Relaxed structures: MgAg2SnSe4

In MgAg2SnSe4, every Se atom was replaced by S or Te. Each began in the structure of MgAg2SnSe4, and the atoms and the lattice relaxed within its symmetry.

MgAg2SnTe4 (I-42m), relaxed in r2SCAN:
{"group": "I-42m", "cell": {"a": 6.431, "c": 13.022}, "sites": [["Ag", "4d", 0, 0.5, 0.25], ["Mg", "2a", 0, 0, 0], ["Sn", "2b", 0, 0, 0.5], ["Te", "8i", 0.2474, 0.2474, 0.6269]]}

MgAg2SnS4 (I-42m), held on the lattice of MgAg2SnSe4, relaxed in r2SCAN:
{"group": "I-42m", "cell": {"a": 5.94, "c": 12.434}, "sites": [["Ag", "4d", 0, 0.5, 0.25], ["Mg", "2a", 0, 0, 0], ["S", "8i", 0.2413, 0.2413, 0.6145], ["Sn", "2b", 0, 0, 0.5]]}

MgAg2SnS4 (I-42m), held on the lattice of MgAg2SnSe4, relaxed in PBEsol:
{"group": "I-42m", "cell": {"a": 5.943, "c": 12.121}, "sites": [["Ag", "4d", 0, 0.5, 0.25], ["Mg", "2a", 0, 0, 0], ["S", "8i", 0.2414, 0.2414, 0.6192], ["Sn", "2b", 0, 0, 0.5]]}
